Relaxed crystal structures

Ta2Fe7 (Fmmm), relaxed in r2SCAN:
{"group": "Fmmm", "cell": {"a": 4.66, "b": 8.252, "c": 12.07}, "sites": [["Ta", "8i", 0, 0, 0.3714], ["Fe", "4a", 0, 0, 0], ["Fe", "8e", 0.25, 0.25, 0], ["Fe", "16m", 0, 0.1627, 0.1747]]}

Fe5Sn (C2/m), relaxed in r2SCAN:
{"group": "C2/m", "cell": {"a": 8.914, "b": 4.179, "c": 5.203, "beta": 125.72}, "sites": [["Sn", "2a", 0, 0, 0], ["Fe", "2c", 0, 0, 0.5], ["Fe", "4i", 0.3225, 0, 0.6401], ["Fe", "4i", 0.3449, 0, 0.1675]]}

Fe5Ge (C2/m), relaxed in r2SCAN:
{"group": "C2/m", "cell": {"a": 8.657, "b": 4.072, "c": 5.021, "beta": 125.86}, "sites": [["Ge", "2a", 0, 0, 0], ["Fe", "2c", 0, 0, 0.5], ["Fe", "4i", 0.3291, 0, 0.6546], ["Fe", "4i", 0.3386, 0, 0.164]]}

TiFe5 (Cmmm), relaxed in r2SCAN:
{"group": "Cmmm", "cell": {"a": 4.096, "b": 8.834, "c": 4.033}, "sites": [["Ti", "2a", 0, 0, 0], ["Fe", "2c", 0.5, 0, 0.5], ["Fe", "4i", 0, 0.3305, 0], ["Fe", "4j", 0, 0.1721, 0.5]]}
